Relaxed point defects in GeO (P212121)

Each is one defect in a periodic cell, named by the atoms that it adds and removes. Nearby atoms may have rearranged, and its site needn't be the most stable one. Unless it was free, the lattice is the bulk crystal's, which may come from another functional.

One interstitial H atom (Ge32HO32, charge +1), loosely relaxed in r2SCAN:
65
Lattice="0 10.0658 0 -9.2443 5.0329 0 0 0 10.6061" pbc="T T T"
Ge -5.134 7.571 0.14
Ge -0.583 7.562 0.146
Ge -5.195 12.582 0.13
Ge -0.745 2.494 0.266
O -5.979 4.221 0.647
O -1.381 4.238 0.692
O -5.905 9.321 0.67
O -1.328 9.279 0.682
O -4.613 2.641 1.979
O -4.581 7.685 1.987
O -9.23 12.704 2.016
O -0.081 2.629 2.07
Ge -5.958 3.942 2.609
Ge -5.934 8.979 2.621
Ge -1.334 8.962 2.64
Ge -1.373 4.001 2.697
Ge -3.303 6.446 2.672
Ge -7.975 6.454 2.69
Ge -7.936 11.493 2.687
Ge -3.312 11.489 2.663
O -0.047 0.112 3.331
O -4.676 5.172 3.283
O -0.016 5.153 3.348
O -4.649 10.2 3.297
O -7.896 6.746 4.618
O -3.276 6.739 4.611
O -7.884 11.791 4.62
O -3.255 11.774 4.611
Ge -4.06 5.016 5.136
Ge -4.032 10.058 5.144
Ge -8.673 5.022 5.177
Ge -8.666 10.098 5.197
Ge -1.733 2.505 5.432
Ge -6.35 7.534 5.404
Ge -1.762 7.553 5.437
Ge -6.35 12.589 5.431
O -0.955 0.797 5.993
O -5.59 5.823 5.961
O -0.963 5.842 5.984
O -5.563 10.866 5.957
O -2.34 2.389 7.291
O -6.973 7.435 7.266
O -2.369 7.406 7.294
O -6.966 12.414 7.281
Ge -0.989 1.106 7.93
Ge -5.611 6.104 7.893
Ge -1.007 6.154 7.935
Ge -8.199 8.718 7.881
Ge -5.563 11.175 7.883
Ge -8.264 13.635 7.95
Ge -3.625 3.615 7.963
Ge -3.624 8.655 7.971
O -6.898 4.867 8.553
O -2.269 4.891 8.612
O -6.829 9.908 8.608
O -2.259 9.927 8.602
O -3.673 3.308 9.922
O -3.62 8.333 9.925
O -8.287 13.375 9.921
O -8.257 8.276 10.044
H -7.594 7.572 10.229
Ge -7.491 5.003 10.407
Ge -2.901 5.042 10.448
Ge -2.858 10.066 10.455
Ge -7.323 10.256 10.462

One interstitial H atom (Ge32HO32, charge -1), loosely relaxed in r2SCAN:
65
Lattice="0 10.0658 0 -9.2443 5.0329 0 0 0 10.6061" pbc="T T T"
Ge -0.718 7.66 0.137
Ge -0.486 2.505 0.151
Ge -5.041 7.439 0.166
Ge -5.221 12.6 0.16
O -1.294 4.24 0.639
O -1.436 9.394 0.617
O -6.027 4.225 0.687
O -5.898 9.115 0.748
O -4.267 7.566 1.901
O -4.728 2.607 2.04
O -9.062 7.74 1.964
O -0.266 7.724 2.01
Ge -6.137 3.941 2.635
Ge -1.324 3.946 2.584
Ge -3.295 6.167 2.618
Ge -7.787 6.481 2.649
Ge -1.467 9.149 2.615
Ge -7.978 11.64 2.638
Ge -6.01 8.793 2.683
H -7.12 9.981 2.706
Ge -3.435 11.413 2.655
O -0.079 0.202 3.27
O -4.776 5.111 3.328
O -0.166 5.27 3.289
O -4.748 10.106 3.35
O -3.251 6.641 4.543
O -7.851 6.728 4.595
O -7.898 11.737 4.638
O -3.313 11.725 4.586
Ge -8.708 5.031 5.08
Ge -8.705 10.025 5.067
Ge -4.123 4.982 5.154
Ge -4.093 10.007 5.157
Ge -1.798 2.501 5.392
Ge -1.751 7.469 5.357
Ge -6.38 7.575 5.446
Ge -6.396 12.544 5.45
O -0.984 0.803 5.937
O -0.964 5.783 5.965
O -5.596 5.856 5.98
O -5.597 10.855 6.012
O -2.362 7.387 7.227
O -2.375 2.38 7.27
O -6.996 7.406 7.326
O -6.989 12.434 7.325
Ge -1.007 1.1 7.873
Ge -5.626 6.138 7.933
Ge -0.984 6.13 7.886
Ge -3.645 8.613 7.903
Ge -3.646 3.603 7.987
Ge -8.193 8.712 8.007
Ge -5.586 11.205 7.951
Ge -8.279 13.673 7.99
O -2.291 9.928 8.514
O -6.9 4.88 8.608
O -2.251 4.875 8.572
O -6.801 9.932 8.668
O -3.64 8.351 9.845
O -8.218 8.336 9.912
O -3.672 3.35 9.955
O -8.358 13.426 9.953
Ge -2.817 5.047 10.434
Ge -2.958 10.112 10.354
Ge -7.521 5.06 10.452
Ge -7.38 10.004 10.554

One interstitial H atom (Ge32HO32, atomic moments summing to 0.7 μB), loosely relaxed in r2SCAN:
65
Lattice="0 10.0658 0 -9.2443 5.0329 0 0 0 10.6061" pbc="T T T"
Ge -0.623 2.602 0.127
Ge -5.173 7.561 0.134
Ge -0.506 7.575 0.134
Ge -5.068 12.516 0.135
O -1.365 4.327 0.634
O -1.302 9.302 0.644
O -5.916 4.127 0.737
O -5.972 9.261 0.676
O -4.401 2.606 1.968
O -0.1 2.695 2
O -4.642 7.649 2.016
O -9.114 12.795 1.975
Ge -5.854 3.81 2.648
Ge -1.367 4.083 2.603
Ge -6.016 8.941 2.616
Ge -1.323 9.003 2.586
Ge -3.327 6.435 2.662
Ge -7.969 6.56 2.678
Ge -3.283 11.315 2.661
Ge -7.842 11.558 2.657
H -7.055 4.9 2.816
O -0.13 0.23 3.296
O -4.648 5.099 3.328
O -0.007 5.239 3.257
O -4.718 10.164 3.318
O -3.288 6.749 4.592
O -7.91 6.76 4.634
O -3.256 11.728 4.577
O -7.876 11.818 4.604
Ge -8.702 5.031 5.108
Ge -8.683 10.104 5.112
Ge -4.054 5.038 5.174
Ge -4.101 10.047 5.166
Ge -1.742 2.491 5.391
Ge -6.385 7.558 5.444
Ge -1.769 7.581 5.405
Ge -6.37 12.627 5.411
O -0.969 5.872 5.936
O -0.962 0.793 5.973
O -5.589 5.857 5.985
O -5.59 10.924 5.966
O -2.345 2.397 7.255
O -6.973 7.441 7.31
O -2.359 7.443 7.267
O -6.971 12.507 7.277
Ge -0.978 1.124 7.903
Ge -3.625 3.622 7.933
Ge -5.583 6.195 7.935
Ge -0.991 6.168 7.884
Ge -5.621 11.228 7.916
Ge -8.254 8.686 7.981
Ge -3.635 8.666 7.975
Ge -8.202 13.776 7.99
O -2.268 4.928 8.549
O -2.256 9.946 8.579
O -6.889 9.974 8.606
O -6.815 4.934 8.654
O -3.621 3.339 9.885
O -8.299 8.403 9.934
O -3.644 8.384 9.936
O -8.226 13.4 9.91
Ge -2.894 5.084 10.396
Ge -2.831 10.097 10.434
Ge -7.403 5.012 10.524
Ge -7.479 10.1 10.464

One interstitial Al atom (AlGe32O32, charge +3), loosely relaxed in r2SCAN:
65
Lattice="0 10.0658 0 -9.2443 5.0329 0 0 0 10.6061" pbc="T T T"
Ge -5.068 7.544 0.096
Ge -0.596 7.774 0.132
Ge -5.089 12.622 0.086
O -1.323 9.631 0.636
O -5.907 4.223 0.687
O -1.278 4.389 0.708
O -5.837 9.282 0.703
Al -1.101 0.763 1.929
O -0.095 2.225 1.888
O -4.537 2.671 2.018
O -4.505 7.639 2.011
O -9.208 12.612 2.049
Ge -7.53 6.84 2.525
Ge -6.043 3.842 2.592
Ge -1.566 4.168 2.601
Ge -5.828 8.94 2.567
Ge -3.447 6.258 2.738
Ge -7.901 11.365 2.665
Ge -3.396 11.534 2.756
Ge -1.441 8.233 3.032
O -0.067 5.061 3.262
O -4.919 5.175 3.348
O -0.571 9.904 3.348
O -4.616 10.184 3.294
O -7.879 6.672 4.391
O -7.899 11.631 4.612
O -3.248 11.781 4.61
O -3.333 6.553 4.674
Ge -8.73 5.008 5.005
Ge -8.663 9.887 5.12
Ge -4.274 4.851 5.193
Ge -4.026 10.063 5.204
Ge -1.681 2.547 5.42
Ge -1.763 7.236 5.429
Ge -6.404 7.503 5.432
Ge -6.425 12.532 5.404
O -0.894 0.845 5.933
O -0.914 5.672 6.01
O -5.698 5.782 6.03
O -5.536 10.879 5.992
O -2.192 7.427 7.238
O -2.226 2.46 7.266
O -6.984 7.45 7.297
O -6.962 12.459 7.285
Ge -0.913 1.085 7.885
Ge -5.584 6.196 7.934
Ge -3.58 8.588 7.872
Ge -5.514 11.324 7.918
Ge -3.522 3.67 7.959
Ge -0.831 6.106 7.953
Ge -8.069 8.844 7.975
Ge -8.169 13.784 7.972
O -2.294 9.982 8.486
O -2.151 4.947 8.637
O -6.774 4.906 8.655
O -6.638 9.964 8.651
O -3.595 3.431 9.932
O -3.583 8.395 9.876
O -8.201 8.5 9.927
O -8.275 13.483 9.94
Ge -2.965 10.167 10.269
Ge -2.841 5.16 10.426
Ge -0.581 2.767 10.512
Ge -7.396 5.083 10.476
Ge -7.296 10.211 10.469

One interstitial Al atom (AlGe32O32, charge +1), loosely relaxed in r2SCAN:
65
Lattice="0 10.0658 0 -9.2443 5.0329 0 0 0 10.6061" pbc="T T T"
Ge -5.285 7.681 0.013
Ge -5.099 12.718 0.081
Ge -0.524 7.561 0.233
Ge -0.436 2.548 0.274
O -5.887 4.42 0.647
O -1.316 4.258 0.732
O -1.338 9.282 0.708
O -5.972 9.324 0.807
O -4.201 2.534 1.83
O -4.678 6.932 1.805
O -8.795 7.657 1.922
O -9.074 12.639 1.987
Al -5.653 5.475 2.056
Ge -2.852 6.809 2.503
Ge -2.548 1.858 2.568
Ge -1.904 4.376 2.561
Ge -1.702 9.366 2.595
Ge -7.941 6.328 2.72
Ge -6.418 9.318 2.706
Ge -8.158 11.283 2.714
Ge -5.67 12.562 3
O -0.052 0.098 3.286
O -5.125 4.565 3.442
O -0.379 5.17 3.362
O -5.155 10.581 3.355
O -3.193 1.778 4.443
O -3.342 6.641 4.391
O -7.871 6.691 4.592
O -8.006 11.59 4.623
Ge -4.136 10.158 4.92
Ge -4.144 4.953 5.031
Ge -8.726 5.015 5.171
Ge -8.941 9.887 5.163
Ge -1.773 2.589 5.44
Ge -6.361 7.546 5.444
Ge -1.895 7.513 5.36
Ge -6.545 12.438 5.48
O -0.97 0.867 5.965
O -5.583 5.83 5.953
O -1.1 5.837 5.995
O -5.541 10.898 6.031
O -2.423 2.395 7.25
O -2.464 7.445 7.247
O -6.966 7.406 7.296
O -7.024 12.403 7.325
Ge -0.992 1.209 7.911
Ge -3.614 3.728 7.919
Ge -5.598 6.103 7.899
Ge -1.016 6.26 7.88
Ge -3.613 8.785 7.946
Ge -5.55 11.2 7.949
Ge -8.2 8.69 7.973
Ge -8.313 13.651 7.976
O -2.163 4.908 8.541
O -6.917 4.892 8.55
O -6.786 9.929 8.626
O -2.183 9.947 8.598
O -3.605 3.415 9.844
O -8.273 8.459 9.906
O -3.708 8.475 9.914
O -8.267 13.412 9.925
Ge -7.52 5.059 10.364
Ge -2.741 5.124 10.37
Ge -7.457 10.137 10.437
Ge -2.799 10.164 10.427

One interstitial Al atom (AlGe32O32, charge +2, atomic moments summing to 0.6 μB), loosely relaxed in r2SCAN:
65
Lattice="0 10.0658 0 -9.2443 5.0329 0 0 0 10.6061" pbc="T T T"
Ge -5.091 7.554 0.136
Ge -0.564 7.776 0.126
Ge -5.104 12.642 0.155
O -5.938 4.247 0.696
O -1.273 4.369 0.738
O -5.861 9.272 0.689
O -1.326 9.6 0.669
O -0.031 2.128 1.823
Al -1.104 0.749 1.951
O -4.536 2.681 2.018
O -4.521 7.643 2.018
O -9.173 12.644 2.024
Ge -7.456 6.642 2.495
Ge -6.237 3.999 2.596
Ge -1.578 4.232 2.631
Ge -5.945 8.998 2.597
Ge -3.481 6.263 2.729
Ge -7.811 11.417 2.653
Ge -3.392 11.559 2.739
Ge -1.432 8.195 3.004
O -0.072 5.14 3.26
O -4.537 10.163 3.286
O -4.938 5.179 3.366
O -0.655 9.885 3.392
O -7.905 6.628 4.401
O -7.852 11.644 4.604
O -3.218 11.796 4.612
O -3.334 6.546 4.666
Ge -8.752 4.984 5.011
Ge -8.651 9.915 5.088
Ge -4.275 4.837 5.181
Ge -3.985 10.068 5.168
Ge -1.668 2.545 5.446
Ge -1.779 7.255 5.425
Ge -6.437 7.479 5.384
Ge -6.38 12.538 5.4
O -0.9 0.834 5.962
O -0.904 5.698 5.999
O -5.699 5.771 6.02
O -5.508 10.879 5.971
O -2.214 7.415 7.246
O -2.229 2.44 7.302
O -6.994 7.445 7.272
O -6.928 12.456 7.278
Ge -0.903 1.083 7.909
Ge -0.84 6.111 7.942
Ge -5.576 6.216 7.904
Ge -3.581 8.598 7.895
Ge -5.498 11.285 7.908
Ge -3.524 3.657 7.985
Ge -8.098 8.821 7.959
Ge -8.143 13.78 7.954
O -2.261 9.959 8.519
O -6.743 4.903 8.615
O -2.15 4.944 8.639
O -6.673 9.958 8.624
O -3.59 8.392 9.892
O -8.217 8.501 9.917
O -8.268 13.525 9.926
O -3.603 3.442 9.952
Ge -2.96 10.155 10.295
Ge -7.379 5.142 10.431
Ge -2.823 5.153 10.441
Ge -7.31 10.197 10.454
Ge -0.567 2.731 10.552

One interstitial S atom (Ge32O32S, charge -2), loosely relaxed in r2SCAN:
65
Lattice="0 10.0658 0 -9.2443 5.0329 0 0 0 10.6061" pbc="T T T"
Ge -5.159 7.639 0.041
Ge -0.632 2.496 0.107
Ge -0.607 7.594 0.141
Ge -5.269 12.65 0.136
Ge -3.155 9.875 0.164
O -6.182 9.294 0.344
O -6.065 4.255 0.62
O -1.33 4.241 0.695
O -1.505 9.191 0.835
O -4.182 8.604 1.429
O -4.628 2.765 1.932
O -9.159 7.653 1.96
O -9.213 12.705 2.004
Ge -5.738 9.253 2.349
Ge -1.202 3.956 2.629
Ge -8.308 6.068 2.579
Ge -7.819 11.555 2.63
Ge -5.867 4.088 2.727
S -5.637 6.566 2.657
Ge -1.497 8.646 2.72
Ge -3.218 11.803 2.667
Ge -3.345 6.149 2.905
O -9.135 10.232 3.261
O -4.484 10.472 3.271
O -0.54 10.118 3.456
O -4.156 4.536 3.729
O -8.065 6.6 4.452
O -7.808 11.809 4.583
O -3.197 1.892 4.686
O -3.216 6.648 4.787
Ge -6.453 7.397 5.124
Ge -8.589 10.111 5.142
Ge -3.935 10.204 5.081
Ge -8.895 4.968 5.194
Ge -3.924 4.986 5.522
Ge -1.713 7.558 5.488
Ge -6.321 12.618 5.467
Ge -1.714 2.656 5.561
O -5.641 5.762 5.912
O -5.521 10.902 5.931
O -0.846 5.91 5.991
O -1.004 0.891 6.067
O -7.141 7.321 7.153
O -2.331 7.428 7.304
O -6.995 12.406 7.277
O -2.387 2.441 7.371
Ge -5.752 6.208 7.819
Ge -8.393 8.545 7.795
Ge -3.527 8.844 7.865
Ge -5.646 11.054 7.886
Ge -1.025 1.157 8.01
Ge -1.033 6.139 7.98
Ge -8.274 13.668 7.952
Ge -3.721 3.587 8.059
O -7.051 9.876 8.389
O -6.913 4.855 8.503
O -2.378 4.95 8.639
O -2.193 9.958 8.556
O -3.658 8.361 9.677
O -8.465 8.374 9.771
O -8.393 13.506 9.93
O -3.65 3.32 10.02
Ge -7.684 10.08 10.226
Ge -7.489 5.135 10.396
Ge -2.9 5.038 10.523

One interstitial S atom (Ge32O32S), loosely relaxed in r2SCAN:
65
Lattice="0 10.0658 0 -9.2443 5.0329 0 0 0 10.6061" pbc="T T T"
Ge -5.117 7.492 0.101
Ge -0.444 7.481 0.112
Ge -5.087 12.485 0.075
Ge -0.615 2.567 0.172
O -5.915 4.087 0.6
O -5.925 9.21 0.568
O -1.361 4.291 0.664
O -1.337 9.178 0.657
O -4.394 2.602 1.862
O -4.346 7.804 1.882
O -9.034 12.8 1.952
O -0.091 2.793 2.111
S -6.565 6.273 2.419
Ge -1.337 8.77 2.549
Ge -5.876 9.025 2.541
Ge -5.812 3.859 2.572
Ge -3.174 6.499 2.63
Ge -3.191 11.449 2.612
Ge -1.391 4.223 2.654
Ge -7.75 11.562 2.66
Ge -8.524 6.587 3.092
O -4.359 5.023 3.239
O -4.539 10.214 3.246
O -9.213 10.342 3.285
O -0.341 10.202 3.448
O -3.251 6.816 4.567
O -3.288 11.845 4.587
O -7.812 11.887 4.593
O -8.273 6.854 4.876
Ge -4.02 5.089 5.129
Ge -4.015 10.12 5.116
Ge -8.635 10.204 5.144
Ge -8.959 4.889 5.359
Ge -6.501 7.542 5.375
Ge -1.768 7.64 5.424
Ge -1.814 2.569 5.462
Ge -6.285 12.636 5.456
O -5.641 5.86 5.868
O -0.944 5.959 5.939
O -5.567 10.883 5.917
O -1.171 0.758 6.11
O -2.376 7.486 7.249
O -2.458 2.459 7.295
O -7.002 7.419 7.275
O -6.984 12.398 7.276
Ge -5.628 6.137 7.829
Ge -3.695 3.721 7.946
Ge -1.023 6.213 7.902
Ge -3.661 8.708 7.939
Ge -5.624 11.109 7.895
Ge -1.108 1.216 7.992
Ge -8.302 8.622 7.954
Ge -8.226 13.647 7.96
O -6.865 4.865 8.513
O -2.309 4.985 8.573
O -6.938 9.906 8.568
O -2.307 9.984 8.632
O -3.612 8.303 9.834
O -3.606 3.311 9.85
O -8.339 8.356 9.932
O -8.222 13.336 9.865
Ge -7.403 5.001 10.417
Ge -2.902 5.039 10.438
Ge -7.467 10.035 10.433
Ge -2.888 9.977 10.489

One interstitial S atom (Ge32O32S, charge -1, atomic moments summing to 0.5 μB), loosely relaxed in r2SCAN:
65
Lattice="0 10.0658 0 -9.2443 5.0329 0 0 0 10.6061" pbc="T T T"
Ge -0.806 2.671 0.095
Ge -0.597 7.514 0.162
Ge -5.221 7.6 0.154
Ge -4.861 12.28 0.156
S -8.208 5.993 0.444
O -5.802 3.963 0.615
O -1.493 4.411 0.717
O -6.12 9.233 0.701
O -1.389 9.207 0.695
O -9.133 12.755 1.936
O -4.333 2.606 2.024
O -0.266 2.743 2.049
O -4.697 7.748 2.055
Ge -5.806 3.753 2.606
Ge -7.856 11.512 2.63
Ge -1.446 4.143 2.656
Ge -3.388 6.513 2.664
Ge -6.056 9.032 2.679
Ge -1.215 9.029 2.668
Ge -8.032 6.734 2.774
Ge -3.206 11.319 2.763
O -4.733 5.185 3.269
O -0.026 5.264 3.258
O -9.163 5.2 3.401
O -4.666 10.213 3.359
O -3.308 6.771 4.589
O -7.87 11.838 4.556
O -3.217 11.725 4.661
O -7.957 6.777 5.014
Ge -4.078 5.054 5.146
Ge -8.672 10.122 5.104
Ge -4.101 10.045 5.222
Ge -8.612 5.047 5.278
Ge -6.399 12.648 5.433
Ge -1.67 2.447 5.467
Ge -1.794 7.584 5.459
Ge -6.392 7.574 5.59
O -0.978 5.869 5.925
O -5.599 10.918 5.995
O -0.97 0.728 6.061
O -5.512 5.897 6.062
O -7.149 12.401 7.19
O -2.298 2.379 7.296
O -2.4 7.408 7.303
O -6.864 7.479 7.481
Ge -8.649 13.416 7.775
Ge -3.58 3.609 7.917
Ge -0.909 6.08 7.868
Ge -5.728 11.245 7.923
Ge -0.873 1.101 7.985
Ge -5.46 6.216 8.009
Ge -8.327 8.681 7.965
Ge -3.619 8.689 7.992
O -6.583 4.799 8.5
O -2.263 4.928 8.594
O -6.941 9.984 8.631
O -2.209 9.951 8.643
O -8.244 13.18 9.75
O -3.59 3.281 9.863
O -8.555 8.605 9.889
O -3.706 8.483 9.96
Ge -7.135 4.498 10.151
Ge -2.987 5.101 10.388
Ge -7.578 10.146 10.462
Ge -2.809 10.116 10.461

One interstitial Cl atom (ClGe32O32, charge -1), loosely relaxed in r2SCAN:
65
Lattice="0 10.0658 0 -9.2443 5.0329 0 0 0 10.6061" pbc="T T T"
Ge -5.04 7.568 0.104
Ge -0.69 2.637 0.215
Ge -0.48 7.479 0.174
Ge -4.779 12.201 0.312
O -1.447 4.335 0.736
O -6.005 9.189 0.684
O -1.2 9.231 0.733
O -5.805 3.815 0.938
O -8.953 12.73 1.947
O -4.54 7.7 2.012
O -4.102 2.524 2.111
O -0.061 2.747 2.067
Ge -5.968 8.904 2.624
Ge -1.353 4.093 2.714
Ge -3.314 6.426 2.697
Ge -7.923 6.607 2.749
Ge -1.118 8.923 2.658
Ge -7.757 11.479 2.704
Ge -5.636 3.571 2.787
Ge -3.137 11.14 2.818
O -4.679 5.13 3.349
O -9.202 5.22 3.282
O -9.231 10.29 3.336
O -4.69 10.143 3.377
O -3.334 6.83 4.598
O -7.871 11.886 4.622
O -7.967 6.872 4.727
O -3.222 11.665 4.667
Ge -8.63 5.1 5.241
Ge -4.143 5.176 5.24
Ge -8.717 10.224 5.205
Ge -4.177 10.007 5.269
Ge -1.778 2.529 5.469
Ge -1.867 7.695 5.509
Ge -6.469 7.764 5.47
Ge -6.42 12.721 5.536
O -5.657 6.066 5.933
O -1.049 5.966 5.977
O -5.594 10.969 6.045
O -0.901 0.898 6.103
O -2.476 2.413 7.274
O -2.562 7.443 7.336
O -7.082 7.655 7.297
O -7.17 12.367 7.276
O -7.781 5.034 7.596
Ge -6.191 5.988 7.837
Ge -8.655 13.433 7.798
Ge -1.163 6.143 7.945
Ge -0.946 1.38 7.993
Ge -3.79 3.573 7.994
Ge -8.418 8.819 8.007
Ge -5.733 11.261 7.984
Ge -3.545 8.891 8.068
O -2.494 4.935 8.586
O -6.97 10.008 8.677
O -2.038 10.016 8.676
O -8.29 13.189 9.71
O -3.56 3.201 9.943
Ge -6.625 4.084 9.877
O -8.484 8.563 9.95
O -3.517 8.507 9.975
Ge -3 4.998 10.482
Ge -7.5 10.106 10.535
Ge -2.617 10.15 10.54
Cl -7.836 5.866 10.596

One interstitial Cl atom (ClGe32O32, charge +1), loosely relaxed in r2SCAN:
65
Lattice="0 10.0658 0 -9.2443 5.0329 0 0 0 10.6061" pbc="T T T"
Ge -5.067 12.512 0.023
Ge -5.149 7.546 0.074
Ge -0.455 7.464 0.099
Ge -0.589 2.558 0.187
O -5.904 4.098 0.627
O -1.338 9.177 0.631
O -5.934 9.263 0.603
O -1.35 4.273 0.679
O -4.348 2.592 1.84
O -4.475 7.75 1.908
O -9.053 12.812 1.944
O -0.078 2.824 2.195
Cl -6.812 6.238 2.348
Ge -1.355 8.785 2.513
Ge -5.737 3.726 2.567
Ge -3.252 6.485 2.605
Ge -5.898 9.048 2.553
Ge -3.176 11.398 2.6
Ge -1.431 4.266 2.654
Ge -7.791 11.557 2.651
O -4.488 5.077 3.226
O -4.571 10.219 3.22
O -0.014 5.354 3.285
Ge -8.631 6.663 3.284
O -0.336 10.198 3.472
O -3.225 6.775 4.548
O -3.263 11.767 4.58
O -7.785 11.861 4.589
O -8.118 6.825 4.965
Ge -4.015 5.039 5.101
Ge -4.024 10.046 5.095
Ge -8.624 10.181 5.122
Ge -1.769 2.457 5.428
Ge -1.765 7.589 5.412
Ge -9.024 14.704 5.377
Ge -6.394 7.547 5.477
Ge -6.24 12.584 5.451
O -5.571 5.84 5.905
O -0.922 5.939 5.937
O -5.544 10.83 5.915
O -1.124 0.668 6.132
O -2.347 7.477 7.239
O -2.391 2.432 7.255
O -6.887 7.402 7.346
O -6.93 12.362 7.272
Ge -3.618 3.718 7.9
Ge -5.548 6.05 7.875
Ge -0.979 6.212 7.891
Ge -3.622 8.716 7.93
Ge -5.581 11.064 7.899
Ge -8.179 13.587 7.945
Ge -1.056 1.189 7.987
Ge -8.239 8.58 7.972
O -6.825 4.805 8.52
O -2.228 4.95 8.552
O -6.911 9.898 8.594
O -2.264 9.965 8.63
O -3.585 3.324 9.814
O -3.635 8.339 9.844
O -8.215 13.293 9.848
O -8.325 8.361 9.958
Ge -7.421 4.954 10.382
Ge -2.863 5.049 10.405
Ge -7.481 10.064 10.436
Ge -2.866 10.01 10.468

One interstitial Cl atom (ClGe32O32, atomic moments summing to 0.8 μB), loosely relaxed in r2SCAN:
65
Lattice="0 10.0658 0 -9.2443 5.0329 0 0 0 10.6061" pbc="T T T"
Ge -0.699 2.666 0.02
Ge -5.155 7.637 0.114
Ge -0.531 7.654 0.115
Ge -5.119 12.596 0.078
O -1.412 4.422 0.526
O -5.987 9.321 0.643
O -5.915 4.212 0.674
O -1.325 9.376 0.67
O -4.445 2.636 1.919
O -0.381 2.743 1.928
O -4.571 7.826 1.984
O -9.16 12.88 1.977
Cl -7.065 6.388 2.319
Ge -1.528 4.254 2.465
Ge -5.871 3.848 2.602
Ge -3.345 6.509 2.612
Ge -1.403 9.006 2.586
Ge -6.034 9.068 2.587
Ge -3.323 11.365 2.64
Ge -7.895 11.58 2.589
O -0.097 5.319 3.152
O -4.622 5.156 3.27
O -4.755 10.285 3.305
O -0.285 0.229 3.511
Ge -8.857 7.024 3.492
O -3.19 6.69 4.561
O -7.806 11.668 4.559
O -3.248 11.665 4.632
Ge -8.684 9.982 4.96
Ge -3.929 4.95 5.071
O -7.917 6.413 5.129
Ge -4.097 9.947 5.114
Ge -8.79 14.753 5.251
Ge -1.695 2.257 5.422
Ge -1.67 7.487 5.367
Ge -6.324 12.485 5.432
Ge -6.321 7.341 5.511
O -0.903 5.779 5.899
O -5.403 5.739 6.024
O -5.571 10.763 5.99
O -1.043 10.601 6.098
O -2.205 7.432 7.248
O -2.205 2.349 7.282
O -6.935 12.344 7.301
O -6.697 7.365 7.44
Ge -0.889 6.083 7.846
Ge -3.548 3.563 7.866
Ge -3.493 8.669 7.95
Ge -5.534 11.116 7.923
Ge -0.855 1.041 7.956
Ge -5.382 6.014 7.963
Ge -8.082 8.564 7.956
Ge -8.106 13.671 7.956
O -2.213 4.888 8.477
O -6.669 4.758 8.556
O -6.795 9.886 8.619
O -2.151 9.926 8.641
O -3.65 3.386 9.82
O -8.326 8.415 9.911
O -3.626 8.441 9.908
O -8.231 13.406 9.879
Ge -2.938 5.156 10.269
Ge -7.389 5.072 10.367
Ge -7.5 10.12 10.413
Ge -2.847 10.149 10.435

One interstitial Ni atom (Ge32NiO32, charge +2), loosely relaxed in r2SCAN:
65
Lattice="0 10.0658 0 -9.2443 5.0329 0 0 0 10.6061" pbc="T T T"
Ge -4.899 12.371 0.147
Ge -0.728 2.601 0.235
Ge -5.013 7.513 0.155
Ge -0.438 7.592 0.154
O -5.767 4.018 0.712
O -1.406 4.333 0.725
Ni -7.289 6.987 0.657
O -5.974 9.196 0.675
O -1.298 9.256 0.707
O -4.25 2.563 1.995
O -4.51 7.711 2.004
O -9.15 12.678 2.013
O -0.472 2.606 2.25
Ge -5.982 8.852 2.584
Ge -1.334 8.889 2.622
Ge -5.708 3.695 2.654
Ge -1.504 4.182 2.744
Ge -3.273 6.422 2.684
Ge -8.263 6.55 2.651
Ge -3.306 11.151 2.718
Ge -7.886 11.455 2.718
O -0.015 0.037 3.292
O -4.701 5.184 3.282
O -4.841 10.153 3.349
O -9.238 10.172 3.369
O -7.885 6.691 4.495
O -3.264 6.741 4.584
O -3.27 11.642 4.587
O -7.884 11.796 4.648
Ge -8.685 4.994 5.165
Ge -4.11 5.063 5.154
Ge -4.199 10.005 5.219
Ge -8.691 10.111 5.223
Ge -1.788 2.483 5.377
Ge -6.461 7.622 5.364
Ge -1.761 7.579 5.421
Ge -6.423 12.66 5.501
O -0.921 0.831 5.981
O -0.99 5.878 5.984
O -5.592 5.97 5.963
O -5.621 10.941 6.037
O -2.36 2.412 7.237
O -7.08 7.451 7.223
O -2.371 7.488 7.268
O -7.047 12.47 7.366
Ge -0.978 1.183 7.919
Ge -3.619 3.65 7.935
Ge -1.017 6.221 7.931
Ge -5.612 6.344 7.867
Ge -8.304 8.689 7.997
Ge -3.615 8.735 7.969
Ge -5.657 11.22 7.962
Ge -8.188 13.831 8.017
O -6.714 4.942 8.623
O -2.301 4.989 8.6
O -6.886 9.896 8.628
O -2.224 9.981 8.615
O -3.56 3.312 9.885
O -3.605 8.394 9.934
O -8.191 13.575 9.988
O -8.297 8.353 10.082
Ge -2.907 5.066 10.434
Ge -7.092 4.945 10.474
Ge -7.444 10.114 10.465
Ge -2.77 10.102 10.467
